Relaxed structures from a DFT study of the gas-phase oxidative addition Ru(CO)4 + CH4 → RuH(CH3)(CO)4

They can include metastable forms and fragments. Learned potentials proposed many of the starting structures.

A free molecule (5 C, 4 H, 4 O and 1 Ru atoms, singlet), relaxed in ωB97X-D3(BJ):
14
pbc="F F F"
Ru 0.03 0.259 -0.409
C 0.321 -0.71 1.526
H 1.275 -0.4 1.974
H 0.328 -1.807 1.433
H -0.485 -0.456 2.231
C 1.159 -1.181 -1.053
O 1.875 -2.01 -1.355
C -1.694 -0.707 -0.518
O -2.674 -1.283 -0.532
C -0.589 1.744 0.677
O -0.878 2.597 1.369
C -0.058 1.212 -2.109
O -0.08 1.781 -3.095
H 1.472 0.962 -0.139
